Relaxed structures from a DFT study of an O vacancy near the interface of amorphous Al2O3 on amorphous In3GaZn2O8

They can include metastable forms and reference structures, such as a clean host or a free molecule. Learned potentials proposed many of the starting structures, and made any amorphous part.

A periodic cell (Al104Ga20In60O315Zn40, charge +2), relaxed in HSE06:
539
Lattice="11 11 0 -11 11 0 0 0 26.1985" pbc="T T T"
O -3.469 9.455 0.222
O 0.33 10.183 0.189
O 0.373 21.022 0.181
In -2.649 3.495 0.256
O 7.503 9.347 0.305
In -2.721 14.528 0.256
In 2.18 3.216 0.43
O 5.518 7.008 0.608
O -5.408 7.13 0.573
In 2.573 14.762 0.644
Zn -4.167 11.196 0.741
Zn 3.583 11.374 0.741
Zn 6.919 11.151 0.823
Zn -7.371 11.262 0.759
In 3.444 7.573 0.934
Ga -5.243 5.244 1.027
O -1.737 5.174 0.983
In -7.456 7.477 1.114
O 1.304 7.888 1.093
In -1.646 9.203 1.133
O 5.95 14.17 1.107
O -2.898 16.35 1.122
In -1.616 19.975 1.111
O -5.167 14.391 1.187
Ga -4.768 16.336 1.176
O 1.374 18.732 1.166
In 0.012 6.253 1.353
O 3.868 16.218 1.4
Zn 0.154 13.357 1.625
In 0.252 17.047 1.583
O -2.015 2.193 1.702
Zn -0.144 2.15 1.703
O -7.688 9.621 1.738
O 3.324 9.639 1.728
O -1.695 13.538 1.684
Zn 1.331 9.79 1.942
O -7.661 12.924 1.851
O 3.284 13.024 1.913
Zn -9.643 9.728 1.966
O 1.066 15.008 2.3
O 1.216 3.367 2.448
O -1.579 7.523 2.387
O -5.126 11.108 2.417
O -1.379 18.272 2.37
O 3.447 6.354 2.521
O 5.825 11.087 2.452
O 8.869 10.36 2.613
O -2.108 10.613 2.591
O -10.16 11.611 2.647
O 0.889 11.779 2.637
O -4.47 5.625 2.74
Zn -2.535 5.653 2.696
In -5.663 13.092 2.742
In 5.384 13.124 2.756
Zn -2.595 16.706 3.005
O -4.696 16.734 3.072
O -6.997 7.242 3.173
Ga -8.737 12.658 3.407
Zn 4.181 16.155 3.421
Zn -2.173 2.676 3.546
O 0.517 6.382 3.482
In 4.351 9.666 3.532
Ga 2.368 12.576 3.507
Zn -2.094 13.691 3.535
Zn 4.349 5.058 3.569
O 0.26 9.397 3.606
In -6.715 9.502 3.594
Ga 10.307 10.936 3.628
Ga -0.656 11.033 3.643
O 0.685 17.464 3.702
O 0.25 20.309 3.677
O -3.818 12.967 3.907
O -1.561 4.444 3.988
Zn 2.349 6.933 4.028
O 7.133 12.889 3.972
Ga -0.801 7.669 4.092
In -3.723 10.718 4.149
O -1.51 15.476 4.096
O -4.838 8.95 4.197
O 6.114 8.898 4.169
In 7.292 10.662 4.207
O -7.477 11.4 4.245
O -6.266 14.358 4.234
O 4.753 14.475 4.156
Ga -0.713 18.666 4.156
In 0.681 4.338 4.27
O 3.533 11.399 4.337
In 0.705 15.399 4.385
Zn 2.448 18.073 4.367
O -1.011 1.432 4.589
In -4.568 6.91 4.56
O -0.939 12.504 4.645
In 6.5 6.949 4.803
O 2.69 5.225 4.896
O 3.052 8.533 4.91
O 1.791 13.576 4.926
O 2.731 16.23 4.87
O -2.398 18.135 4.945
O 1.781 2.519 4.984
O -2.451 7.118 4.984
O -8.006 8.713 5.239
Zn 1.309 9.331 5.303
Zn 1.222 20.437 5.416
O -2.092 10.162 5.533
O 8.901 10.138 5.578
In -4.659 13.824 5.635
In 6.311 13.895 5.609
O -4.129 4.987 5.666
O -0.11 8.028 5.825
O -4.077 15.959 5.782
O -0.112 19.029 5.948
In -2.023 4.95 6.03
O 6.363 11.42 6.011
Zn -6.687 11.532 6.012
O -4.614 11.51 5.985
Zn 4.35 11.518 6.101
O 0.11 4.818 6.223
O -5.825 6.919 6.25
In -1.98 15.852 6.169
In 3.078 3.838 6.285
O 5.122 6.837 6.31
In 3.12 14.897 6.312
O 0.176 15.781 6.37
In -1.813 12.005 6.518
In 9.178 12.034 6.503
Zn 1.235 12.508 6.549
Zn 1.185 1.535 6.585
O 4.545 13.397 6.623
O -2.894 2.915 6.743
O -6.46 13.388 6.661
In -2.073 8.379 6.819
O 1.294 10.552 6.759
O -2.841 13.89 6.789
O -9.865 10.61 6.891
In -2.019 19.387 6.893
Zn 0.409 6.518 7.013
In 3.865 8.203 7.064
In -7.06 8.258 7.129
Zn 0.42 17.517 7.127
Zn -5.122 5.467 7.309
Zn -5.152 16.368 7.374
O -0.399 2.043 7.498
O 4.319 10.205 7.55
O -0.324 12.888 7.543
O -1.624 6.38 7.611
O -6.659 10.294 7.579
O -1.626 17.357 7.653
O 2.13 2.768 7.821
O 1.832 7.73 7.78
O 2.156 13.763 7.788
O -3.798 8.729 7.922
O 7.189 8.658 7.89
O 1.833 18.724 7.877
In -4.551 10.744 8
In 6.469 10.694 8.005
O 4.161 4.673 8.144
O 4.182 15.701 8.095
Ga 0.97 9.438 8.164
Ga 0.957 20.418 8.244
O -2.623 11.518 8.424
O 8.387 11.496 8.403
O -0.775 9.077 8.697
In -6.981 13.493 8.74
In 4.036 13.499 8.728
In 7.779 13.752 8.844
O -0.798 20.065 8.774
O -4.171 4.803 8.909
O 5.975 12.667 8.935
In -3.218 13.744 8.894
O -5.028 12.682 8.956
O -4.156 15.771 8.974
In 0.368 2.969 9.146
In 0.388 13.951 9.135
Zn -2.346 5.567 9.227
O -6.586 8.008 9.208
O 4.377 7.969 9.179
Zn -2.341 16.551 9.283
O -1.572 3.807 9.713
O -1.536 14.796 9.718
Zn 2.284 7.479 9.775
In -4.417 8.121 9.83
In 6.554 8.062 9.798
O -9.148 9.599 9.848
O 1.844 9.602 9.786
In 3.987 10.026 9.828
Zn 2.274 18.488 9.831
In -7.006 10.059 9.866
O 3.33 11.977 9.95
O -7.688 12.001 9.998
In 4.788 5.177 10.098
O 6.106 10.086 10.113
In 4.816 16.207 10.056
O -4.892 10.139 10.159
In -1.73 11.1 10.232
In 9.257 11.087 10.229
O -0.092 1.249 10.329
Ga -0.842 8.042 10.283
O 1.802 3.755 10.411
O -2.49 7.181 10.372
O -0.082 12.263 10.371
O 1.795 14.768 10.409
O -2.507 18.17 10.403
Ga -0.861 19.033 10.357
O 0.528 6.894 10.572
O 0.513 17.894 10.639
Zn -9.436 11.402 10.674
Zn 1.585 11.404 10.655
O 4.594 14.249 10.717
O -6.401 14.228 10.752
Zn 5.944 12.643 10.937
O -3.027 12.681 10.918
O 7.959 12.67 10.889
Zn -5.051 12.62 10.951
O 3.194 6.317 11.059
O -5 6.52 11.125
O 5.992 6.499 11.14
O 3.205 17.313 11.061
O -1.157 9.49 11.48
O -1.17 20.5 11.519
Ga -8.04 13.81 11.601
Ga 2.964 13.842 11.597
In 1.394 5.337 11.837
In -1.83 2.987 11.891
In -1.793 13.976 11.925
In 1.389 16.338 11.868
O -7.279 9.531 12.023
O 3.716 9.523 11.998
Zn -3.157 6.425 12.138
Zn -3.164 17.425 12.168
In -6.527 7.48 12.303
In 4.472 7.48 12.292
O -8.905 12.337 12.317
O 2.118 12.354 12.296
O -0.183 4.002 12.403
O -0.168 15.005 12.474
O -3.09 4.556 12.601
O -4.791 8.536 12.745
O 6.201 8.543 12.745
O -5.66 12.207 12.71
O 5.346 12.214 12.697
O -3.036 15.566 12.658
Zn -5.5 10.32 12.83
Zn 5.495 10.328 12.825
O 2.879 4.146 12.857
O 2.893 15.163 12.861
O -0.995 1.414 13.297
Ga -1.097 8.967 13.28
O -0.97 12.413 13.313
Ga -1.088 19.977 13.313
O -2.322 7.592 13.492
O -2.316 18.596 13.514
Ga 0.822 1.457 13.594
In 2.449 9.433 13.642
Ga 0.855 12.46 13.592
O 0.603 8.391 13.731
In -8.54 9.47 13.675
O 0.618 19.408 13.748
O 0.85 5.691 13.979
O 3.388 7.516 14.002
O 0.87 16.694 14.022
O 3.4 18.555 14.023
Al -0.077 4.24 14.124
Ga -5.101 13.031 14.22
Ga 5.902 13.044 14.211
Al -0.032 15.227 14.202
Al -3.491 4.231 14.289
O -5.338 14.878 14.262
O 5.671 14.885 14.256
Al -3.515 15.21 14.312
Zn 3.833 4.487 14.386
Zn 3.847 15.48 14.401
O 1.352 10.958 14.537
O -3.292 13.417 14.461
O 7.706 13.428 14.455
In -3.881 8.514 14.607
In 7.12 8.525 14.602
O -9.657 10.987 14.579
O 0.9 2.909 14.727
O -4.658 10.462 14.695
O 6.366 10.477 14.686
O -1.595 9.939 14.803
O 9.416 9.953 14.828
O 0.958 13.884 14.75
Al 0.721 7.095 14.94
O -1.586 4.52 14.991
Al 0.743 18.113 14.959
In -1.847 12.089 15.218
In 9.131 12.096 15.21
O -1.519 15.464 15.152
O -3.741 5.713 15.369
O -3.717 16.687 15.379
O -7.954 9.409 15.749
O 3.048 9.374 15.713
Al 3.62 7.628 15.844
O 4.037 5.774 15.92
Al -2.043 5.963 15.946
O -0.819 7.26 15.856
Al -7.372 7.656 15.867
O 5.613 7.682 15.942
O -5.761 12.583 15.941
O 5.259 12.584 15.938
O 4.044 16.789 15.919
O -0.801 18.279 15.865
O -5.391 7.699 15.969
Al -2.032 16.992 15.977
O 1.895 6.866 16.207
Al 1.813 10.531 16.238
O 1.915 17.901 16.226
O 2.986 3.538 16.279
Al -1.252 8.972 16.285
Al -9.198 10.558 16.283
Al -4.859 11.076 16.305
Al 6.154 11.078 16.3
O 3.021 14.542 16.29
Al -1.242 19.984 16.31
Al -5.242 5.875 16.413
Al 5.756 5.866 16.4
Al 1.18 2.663 16.474
Al 1.24 13.652 16.518
O -2.938 8.503 16.628
O 8.071 8.482 16.618
O -0.646 2.092 16.689
Al 2.365 5.196 16.711
O -0.601 13.072 16.694
Al 2.38 16.213 16.697
O -3.177 11.424 16.787
O 7.83 11.421 16.806
O 0.273 9.732 16.91
O 2.065 12.139 16.862
O -8.998 12.181 16.913
Al -6.472 13.891 16.949
Al 4.546 13.882 16.958
O 0.66 15.343 17.02
O 0.268 20.755 16.953
O 0.625 4.307 17.094
O -5.278 15.2 17.231
O 5.73 15.201 17.243
Al -1.22 14.633 17.312
O -5.52 9.877 17.414
O 5.494 9.857 17.388
Al -1.242 3.581 17.458
O -2.12 5.164 17.528
Al -4.481 8.306 17.496
Al 6.529 8.286 17.482
O -2.106 16.216 17.568
O 3.828 7.764 17.847
O -2.957 13.925 17.777
O -7.167 7.789 17.873
O 8.025 13.902 17.877
O -4.383 6.431 17.982
O -4.387 17.429 17.957
Al -3.742 4.484 18.126
Al -3.733 15.486 18.094
O -8.44 10.31 18.241
O 2.574 10.261 18.21
Al -6.946 9.444 18.343
Al 4.072 9.418 18.313
Al -3.097 12.279 18.323
Al 7.907 12.242 18.362
O 4.194 13.032 18.443
O -6.821 13.071 18.448
O 2.537 16.334 18.449
O 2.511 5.322 18.464
Al 0.812 9.644 18.643
Al 2.528 12.136 18.689
Al -8.473 12.185 18.724
Al 0.809 20.661 18.692
O 1.432 13.601 18.759
O 1.4 2.594 18.907
Al 2.676 6.99 18.927
Al 2.68 17.996 18.942
Al 1.085 15.402 19.05
Al 1.07 4.394 19.098
O 1.286 8.017 19.137
O -0.797 14.536 19.133
O 6.812 8.567 19.237
O 6.456 11.62 19.179
O -4.544 11.664 19.164
O 1.31 19.044 19.171
O -0.839 3.522 19.26
O -4.206 8.587 19.253
O -0.872 9.136 19.261
O -1.691 11.933 19.344
O -0.871 20.12 19.284
O 9.301 11.92 19.409
O 0.035 16.791 19.448
O 0.001 5.773 19.516
O 0.772 11.247 19.512
Al -0.129 12.896 19.473
Al -0.137 1.879 19.608
O -10.268 11.224 19.63
Al -3.816 6.864 19.694
Al -3.791 17.837 19.672
O -3.511 15.771 19.849
O -3.524 4.776 19.892
Al -0.373 7.484 19.892
Al -5.948 12.593 19.948
Al 5.04 12.551 19.944
Al -1.571 16.064 19.928
Al -0.352 18.471 19.91
Al -1.607 5.082 20.024
O -2.089 17.834 20.048
O -2.109 6.852 20.051
O -6.497 9.425 20.143
O 4.522 9.399 20.109
Al -1.556 10.406 20.234
Al 6.368 10.023 20.271
Al -4.652 10.056 20.279
Al 9.473 10.379 20.283
O -7.656 11.931 20.398
O 3.341 11.882 20.391
O 3.418 6.819 20.513
O 3.412 17.825 20.538
O 5.898 6.422 20.82
O 1.773 4.382 20.933
O -5.09 6.447 20.88
O -5.126 13.903 20.929
O 5.864 13.88 20.932
O 1.824 15.346 20.878
O 7.954 10.213 21.077
O -3.056 10.261 21.057
Al 4.806 7.803 21.226
O 0.428 12.954 21.222
Al -6.205 7.824 21.286
Al -4.869 15.687 21.26
Al 6.08 15.693 21.295
O 0.375 1.933 21.364
Al 0.926 11.251 21.397
O -5.447 11.439 21.401
O 5.557 11.394 21.402
O 2.026 9.88 21.529
Al -7.235 10.544 21.478
Al 3.765 10.466 21.477
Al -10.099 11.209 21.516
Al 2.939 5.543 21.618
O 0.121 7.498 21.603
O -8.941 9.873 21.588
O -1.165 15.632 21.616
Al 2.919 16.532 21.617
O 0.142 18.46 21.619
O -0.617 10.48 21.7
O -1.262 4.727 21.758
O 10.37 10.405 21.784
O 6.136 8.784 21.943
O -4.871 8.851 21.96
Al 1.326 3.152 22.124
Al 1.352 14.133 22.057
O 4.316 4.593 22.208
Al 6.398 12.754 22.242
O 4.335 15.609 22.203
Al -4.577 12.804 22.277
Al 1.659 8.238 22.358
Al 1.692 19.165 22.391
Al 0.179 5.841 22.451
O 3.618 8.389 22.505
Al 0.095 16.781 22.491
O -7.402 8.275 22.588
Al 7.545 9.485 22.62
Al -3.475 9.609 22.631
O 8.103 13.139 22.738
O -3.828 15.896 22.741
O -3.867 4.783 22.802
O 1.929 6.431 22.753
O -2.914 13.324 22.753
O 1.869 17.317 22.79
Al -2.319 3.869 22.898
O -8.305 13.406 22.997
O 2.748 13.426 22.961
Al -2.203 15.129 22.974
O 0.717 4.203 23.343
O -7.061 10.925 23.302
O 3.958 10.917 23.292
O 0.668 15.078 23.335
O -2.04 8.96 23.441
Al -0.579 10.092 23.39
O 0.971 11.482 23.413
O -10.034 11.383 23.502
Al -6.954 14.426 23.517
Al 4.104 14.42 23.499
O -2.051 19.834 23.466
Al -0.567 20.927 23.458
O -3.974 11.083 23.614
O 7.003 10.912 23.65
O -5.53 13.382 23.68
O 5.542 13.381 23.674
O -1.198 16.893 23.735
O 0.683 8.888 23.839
Al 2.624 11.88 23.836
Al -8.396 11.865 23.884
O 0.73 19.756 23.875
O -0.732 6.143 23.981
O 4.948 6.465 24.024
O -5.954 6.469 24.071
Al 4.073 7.915 24.119
Al -4.438 5.732 24.217
Al -6.87 7.906 24.208
Al 8.296 12.095 24.213
Al -2.653 12.351 24.238
Al -4.544 16.698 24.164
Al -5.63 10.833 24.342
Al -1.712 7.504 24.429
Al 5.347 10.731 24.371
Al -1.807 18.336 24.429
O -1.687 3.727 24.548
O -1.215 11.37 24.542
O 9.76 11.216 24.586
O -1.65 14.471 24.619
Al -0.144 4.595 24.805
O -3.398 7.087 24.779
O -5.634 9.115 24.807
O -3.513 18.031 24.818
O 5.293 9.042 24.877
Al 0.07 14.871 24.943
O 2.737 8.091 25.247
Al 0.508 11.661 25.308
O -7.152 14.426 25.307
O 3.965 14.383 25.28
O -4.523 15.41 25.344
Al 0.474 0.591 25.372
O 2.816 19.016 25.359
O 2.342 11.613 25.51
O -4.421 4.576 25.556
Al 0.95 8.554 25.599
O -8.668 11.746 25.582
O 7.446 12.757 25.598
Al 5.673 13.58 25.577
Al -5.4 13.74 25.591
Al 1.008 19.378 25.637
O -3.588 12.782 25.698
Al 6.483 8.104 25.813
Al -4.457 8.177 25.762
O 5.19 11.731 25.832
O -5.847 11.803 25.819
O 0.509 13.37 25.845
O -0.781 18.729 25.811
O -0.805 7.918 25.869
O 0.338 2.248 26
O 0.957 4.961 26.137
O 0.864 15.982 26.063
